Relaxed structures: Imma Zn2SnO4(101) [spinel (111)] on Pmc21 AlGaN2(010) [wurtzite (10-10)]

2 cells of Zn2SnO4(101) on 4 of AlGaN2(010), with [1-1-1] along [10-1]; the film is strained by +0.8% and −3.3% in the plane and +1.1% along its normal. The learned potential PET-MAD placed the film on the substrate, for up to three pairs of terminations. DFT then relaxed up to 6 Å on each side of the interface, with the rest of the substrate held and the rest of the film rigid, and the same atoms of each slab alone.

The interface (32 Al, 32 Ga, 64 N, 80 O, 20 Sn and 40 Zn atoms), relaxed in r2SCAN+rVV10:
268
Lattice="3.1415 5.0877 0 -9.4244 5.0877 0 0 0 60.48" pbc="T T F"
N -3.141 1.965 7.607
N 0 1.965 7.607
N -6.283 7.053 7.607
N -3.141 7.053 7.607
Ga 0 0.17 7.821
Ga -6.283 5.258 7.821
Ga -3.142 5.258 7.821
Ga 0 5.258 7.821
Al -1.57 2.531 8.37
Al -7.852 7.619 8.37
Al -4.711 7.619 8.37
Al -1.57 7.619 8.37
N -7.853 4.422 8.476
N -4.712 4.422 8.476
N -1.57 4.422 8.476
N 1.571 4.422 8.476
N -1.571 1.895 10.211
N -7.854 6.983 10.211
N -4.713 6.983 10.211
N -1.571 6.983 10.211
Al -7.854 5.1 10.295
Al -4.712 5.1 10.295
Al -1.571 5.1 10.295
Al 1.571 5.1 10.295
Ga -3.142 2.53 11.139
Ga 0 2.53 11.139
N -6.283 4.499 11.121
N -3.142 4.499 11.121
N 0 4.499 11.121
Ga -6.283 7.618 11.139
Ga -3.142 7.618 11.139
N -6.283 9.587 11.121
Ga 0 0.002 12.979
N -3.142 1.963 13.008
N 0 1.963 13.008
Ga -6.283 5.09 12.979
Ga -3.142 5.09 12.979
Ga 0 5.09 12.979
N -6.283 7.051 13.008
N -3.142 7.051 13.008
Al -4.712 2.544 13.88
Al -1.571 2.544 13.88
Al 1.571 2.544 13.88
N -7.854 4.433 13.917
N -4.712 4.433 13.917
N -1.571 4.433 13.917
N 1.571 4.433 13.917
Al -4.712 7.632 13.88
N -1.571 1.889 15.645
N -7.854 6.977 15.645
N -4.712 6.976 15.645
N -1.571 6.976 15.645
Al -7.854 5.088 15.682
Al -4.712 5.088 15.682
Al -1.571 5.088 15.682
Al 1.571 5.088 15.682
Ga -3.142 2.546 16.583
Ga 0 2.546 16.583
N -6.283 4.507 16.554
N -3.142 4.507 16.554
N 0 4.507 16.554
Ga -6.283 7.634 16.583
Ga -3.141 7.634 16.583
N -6.283 9.595 16.554
Ga 0 0.002 18.414
N -3.142 1.963 18.443
N 0 1.963 18.443
Ga -6.283 5.09 18.414
Ga -3.142 5.09 18.414
Ga 0 5.09 18.414
N -6.283 7.051 18.443
N -3.142 7.051 18.443
Al -4.712 2.544 19.315
Al -1.571 2.544 19.315
Al 1.571 2.544 19.315
Al -4.712 7.632 19.315
N -7.854 4.433 19.352
N -4.712 4.433 19.352
N -1.571 4.433 19.352
N 1.571 4.433 19.352
N -1.571 1.889 21.08
Al -7.854 5.088 21.117
Al -4.712 5.088 21.117
Al -1.571 5.088 21.117
Al 1.571 5.088 21.117
N -7.854 6.977 21.08
N -4.712 6.976 21.08
N -1.571 6.976 21.08
Ga -3.142 2.546 22.018
Ga 0 2.546 22.018
N -6.283 4.507 21.989
N -3.142 4.507 21.989
N 0 4.507 21.989
Ga -6.283 7.634 22.018
Ga -3.141 7.634 22.018
N -6.283 9.595 21.989
Ga -0.011 0.016 23.828
Ga -6.284 5.09 23.826
Ga -3.131 5.085 23.83
N -3.134 1.958 23.894
N 0 1.974 23.895
Ga 0 5.083 23.854
N -6.292 7.049 23.892
N -3.142 7.047 23.888
N -7.862 4.436 24.717
N -4.709 4.425 24.714
Al -4.716 7.64 24.737
Al -1.569 2.558 24.786
Al 1.563 2.576 24.765
N -1.583 4.444 24.754
N 1.586 4.456 24.758
Al -1.563 7.623 24.757
Al -7.871 5.1 26.462
Al -4.691 5.053 26.466
N -1.553 1.903 26.602
Al -1.553 5.049 26.562
Al 1.549 5.096 26.561
N -7.857 6.986 26.583
N -4.722 6.957 26.557
N -1.577 6.962 26.575
N -6.292 4.454 27.19
N -3.17 4.451 27.314
N 0.007 4.518 27.289
N -6.255 9.593 27.303
Ga -6.287 7.721 27.387
Ga -3.146 7.661 27.394
Ga -3.14 2.526 27.492
Ga 0.001 2.697 27.477
Zn -6.286 5.199 28.899
Zn 0.004 0.069 29.132
Zn -3.146 5.13 29.127
O -6.256 7.144 29.43
O -3.158 7.161 29.43
O 0.009 2.031 29.463
O -3.167 2.105 29.488
O 1.552 4.417 29.807
O -1.533 4.461 29.822
O -7.75 4.531 29.986
O -4.823 4.554 29.993
Zn 0.024 5.301 30.573
Sn -4.708 2.721 30.768
Sn 1.54 2.737 30.772
Sn -1.563 2.774 30.782
Sn -4.714 7.783 30.753
Zn -6.302 5.158 31.483
O -1.702 1.118 31.924
O -1.449 6.187 31.941
O -6.266 8.549 31.938
O 0.003 3.446 31.961
O -3.167 3.46 31.982
O -3.152 8.402 32.03
O -4.792 6.244 32.067
O -7.794 6.261 32.064
Zn -0.071 0.268 32.592
Zn -3.084 5.331 32.608
Zn -3.144 1.823 33.262
Zn -6.29 7.103 33.345
Zn -0.017 3.405 33.935
Zn -3.138 8.463 34.044
O -0.004 0.191 34.629
O -4.606 2.599 34.595
O -1.689 2.603 34.597
O -6.284 5.278 34.635
O -3.146 5.278 34.629
O -0.001 5.278 34.635
O -7.748 7.687 34.595
O -4.83 7.691 34.597
Sn -1.574 0.961 35.784
Zn -3.145 3.504 35.783
Sn -7.857 6.048 35.784
Sn -4.715 6.048 35.784
Sn -1.574 6.048 35.784
Zn -6.287 8.592 35.783
O -3.143 1.729 36.939
O -0.006 1.729 36.934
O -6.285 6.817 36.939
O -3.147 6.816 36.934
O -7.968 4.407 36.972
O -4.604 4.405 36.969
O -1.685 4.407 36.972
O 1.679 4.405 36.969
Zn -6.281 3.599 37.603
Zn 0.002 3.599 37.603
Zn -0.005 0.06 38.273
Zn -3.146 5.147 38.273
Zn -6.292 6.698 38.946
Zn -0.009 6.698 38.946
O -1.465 0.8 39.573
O -6.287 3.48 39.607
O -3.143 3.479 39.614
O -0.004 3.479 39.607
O -7.972 5.892 39.576
O -4.606 5.888 39.573
O -1.689 5.892 39.576
O -6.284 8.567 39.614
Zn -0.004 1.706 40.761
Sn -7.857 4.25 40.763
Sn -4.715 4.249 40.763
Sn -1.574 4.25 40.763
Sn 1.568 4.249 40.763
Zn -3.145 6.793 40.761
O -1.462 2.606 41.948
O -6.288 5.018 41.912
O -3.143 5.018 41.918
O -0.006 5.018 41.912
O -4.604 7.694 41.948
O -6.285 10.106 41.918
O -4.827 2.608 41.951
O 1.456 2.608 41.951
Zn -3.14 1.8 42.581
Zn -6.281 6.888 42.581
Zn -0.005 3.349 43.252
Zn -3.146 8.436 43.252
Zn -3.151 4.9 43.924
Zn -6.292 9.987 43.924
O -0.001 1.681 44.592
O -4.83 4.093 44.554
O -1.465 4.089 44.552
O 1.453 4.093 44.554
O -6.287 6.768 44.586
O -3.143 6.768 44.592
O -0.004 6.768 44.586
O -4.606 9.177 44.552
Sn -1.574 2.45 45.741
Zn -6.287 4.995 45.74
Zn -0.004 4.995 45.74
Sn -7.857 7.538 45.741
Sn -4.715 7.538 45.741
Sn -1.574 7.538 45.741
O -3.147 3.219 46.891
O -0.002 3.219 46.896
O -7.745 5.895 46.926
O -4.827 5.897 46.929
O -1.462 5.895 46.926
O 1.456 5.897 46.929
O -6.288 8.306 46.891
O -3.143 8.307 46.896
Zn 0.002 0.001 47.56
Zn -3.14 5.089 47.56
Zn -6.266 6.589 48.217
Zn -0.028 6.689 48.261
Zn -0.054 3.177 48.856
Zn -3.1 8.217 48.891
O -1.664 2.344 49.501
O -7.818 7.434 49.481
O -4.806 7.429 49.463
O -1.452 7.43 49.53
O -6.309 5.005 49.587
O -3.159 5.036 49.574
O 0.006 5 49.557
O -6.282 10.109 49.645
Zn -6.286 8.312 50.476
Sn -7.812 5.843 50.735
Sn 1.502 5.833 50.707
Sn -4.69 5.838 50.784
Sn -1.6 5.801 50.775
Zn -3.199 3.279 50.876
O -6.294 6.745 51.729
O -3.146 6.623 51.842
O -0.004 6.571 51.799
O -1.692 4.13 51.862
O -4.608 4.224 51.925
O -0.01 1.388 51.995
O 1.593 4.148 51.986
Zn -6.18 3.349 52.149
Zn -0.1 3.315 52.11
O -4.721 9.32 52.054
Zn -6.306 9.74 52.893

The strained slab of Imma Zn2SnO4(101) [spinel (111)] alone (80 O, 20 Sn and 40 Zn atoms), relaxed in r2SCAN+rVV10:
140
Lattice="3.1415 5.0877 0 -9.4244 5.0877 0 0 0 38.4" pbc="T T F"
Zn -6.363 4.985 7.219
Zn 2.982 5.051 7.631
O -4.804 9.196 7.575
Zn -3.046 5.077 7.687
O 1.416 4.166 7.843
O -4.747 4.28 7.786
O -1.438 4.267 7.892
O -3.148 6.955 7.9
O -3.131 1.844 7.957
O -0.004 1.763 7.984
O -6.311 6.709 8.067
Zn 0.018 5.162 8.904
Sn -4.709 7.692 8.95
Sn -4.688 2.6 8.968
Sn -1.574 2.631 9.001
Sn 1.513 2.597 9.022
Zn -6.22 5.216 9.814
O -6.247 8.543 10.107
O -0.007 3.412 10.204
O -3.191 3.464 10.181
O -3.157 8.472 10.172
O -1.708 1.02 10.266
O -1.464 6.128 10.264
O -7.791 6.157 10.388
O -4.715 6.215 10.371
Zn -0.079 0.234 10.909
Zn -3.055 5.274 10.925
Zn -3.149 1.807 11.512
Zn -6.288 7.135 11.608
Zn -0.028 3.414 12.181
Zn -3.136 8.463 12.269
O -0.007 0.192 12.901
O -4.609 2.6 12.867
O -1.691 2.604 12.869
O -6.287 5.279 12.907
O -3.148 5.28 12.901
O -0.004 5.279 12.907
O -7.75 7.688 12.867
O -4.833 7.692 12.869
Sn -1.576 0.962 14.056
Zn -3.148 3.506 14.055
Sn -7.859 6.05 14.056
Sn -4.718 6.05 14.056
Sn -1.576 6.05 14.056
Zn -6.289 8.593 14.055
O -3.146 1.731 15.211
O -0.008 1.73 15.206
O -7.971 4.409 15.244
O -4.606 4.406 15.241
O -1.688 4.409 15.244
O 1.677 4.406 15.241
O -6.287 6.818 15.211
O -3.149 6.818 15.206
Zn -6.284 3.6 15.874
Zn -0.001 3.6 15.874
Zn -0.007 0.061 16.545
Zn -3.149 5.149 16.545
Zn -6.295 6.7 17.217
Zn -0.012 6.7 17.217
O -1.467 0.802 17.845
O -7.974 5.893 17.848
O -4.609 5.889 17.845
O -1.691 5.893 17.848
O -6.29 3.481 17.879
O -3.145 3.481 17.885
O -0.007 3.481 17.879
O -6.287 8.568 17.885
Zn -0.006 1.707 19.033
Sn -7.859 4.251 19.035
Sn -4.718 4.251 19.035
Sn -1.576 4.251 19.035
Sn 1.565 4.251 19.035
Zn -3.148 6.795 19.033
O -4.829 2.61 20.223
O -1.465 2.607 20.22
O 1.454 2.61 20.223
O -6.291 5.019 20.184
O -3.146 5.02 20.189
O -0.008 5.019 20.184
O -4.606 7.695 20.22
O -6.287 10.107 20.189
Zn -3.142 1.801 20.853
Zn -6.284 6.889 20.853
Zn -0.007 3.35 21.524
Zn -3.149 8.438 21.524
Zn -3.153 4.901 22.196
Zn -6.295 9.989 22.196
O -4.833 4.094 22.826
O -1.467 4.091 22.824
O 1.45 4.094 22.826
O -4.609 9.178 22.824
O -0.004 1.682 22.864
O -6.29 6.77 22.858
O -3.145 6.769 22.864
O -0.007 6.77 22.858
Sn -1.576 2.452 24.013
Zn -6.289 4.996 24.012
Zn -0.006 4.996 24.012
Sn -7.859 7.54 24.013
Sn -4.718 7.54 24.013
Sn -1.576 7.54 24.013
O -3.149 3.22 25.163
O -0.004 3.221 25.168
O -7.748 5.896 25.198
O -4.829 5.899 25.201
O -1.465 5.896 25.198
O 1.454 5.899 25.201
O -6.291 8.308 25.163
O -3.146 8.309 25.168
Zn -0.001 0.002 25.831
Zn -3.142 5.09 25.831
Zn -6.269 6.591 26.489
Zn -0.03 6.691 26.533
Zn -0.056 3.178 27.128
Zn -3.103 8.218 27.163
O -4.808 7.431 27.734
O -1.667 2.345 27.773
O -3.162 5.038 27.846
O 0.004 5.001 27.829
O -7.821 7.435 27.753
O -1.454 7.431 27.802
O -6.311 5.006 27.859
O -6.285 10.111 27.917
Zn -6.288 8.313 28.747
Sn -7.815 5.844 29.007
Sn -1.603 5.802 29.047
Sn 1.5 5.834 28.979
Zn -3.202 3.28 29.148
Sn -4.693 5.839 29.056
O -6.297 6.746 30.001
O -1.695 4.132 30.134
O -3.149 6.625 30.114
O -0.006 6.572 30.07
O -4.61 4.226 30.197
O -0.012 1.389 30.267
O 1.591 4.149 30.258
O -4.724 9.322 30.326
Zn -0.103 3.316 30.382
Zn -6.183 3.35 30.421
Zn -6.309 9.741 31.165
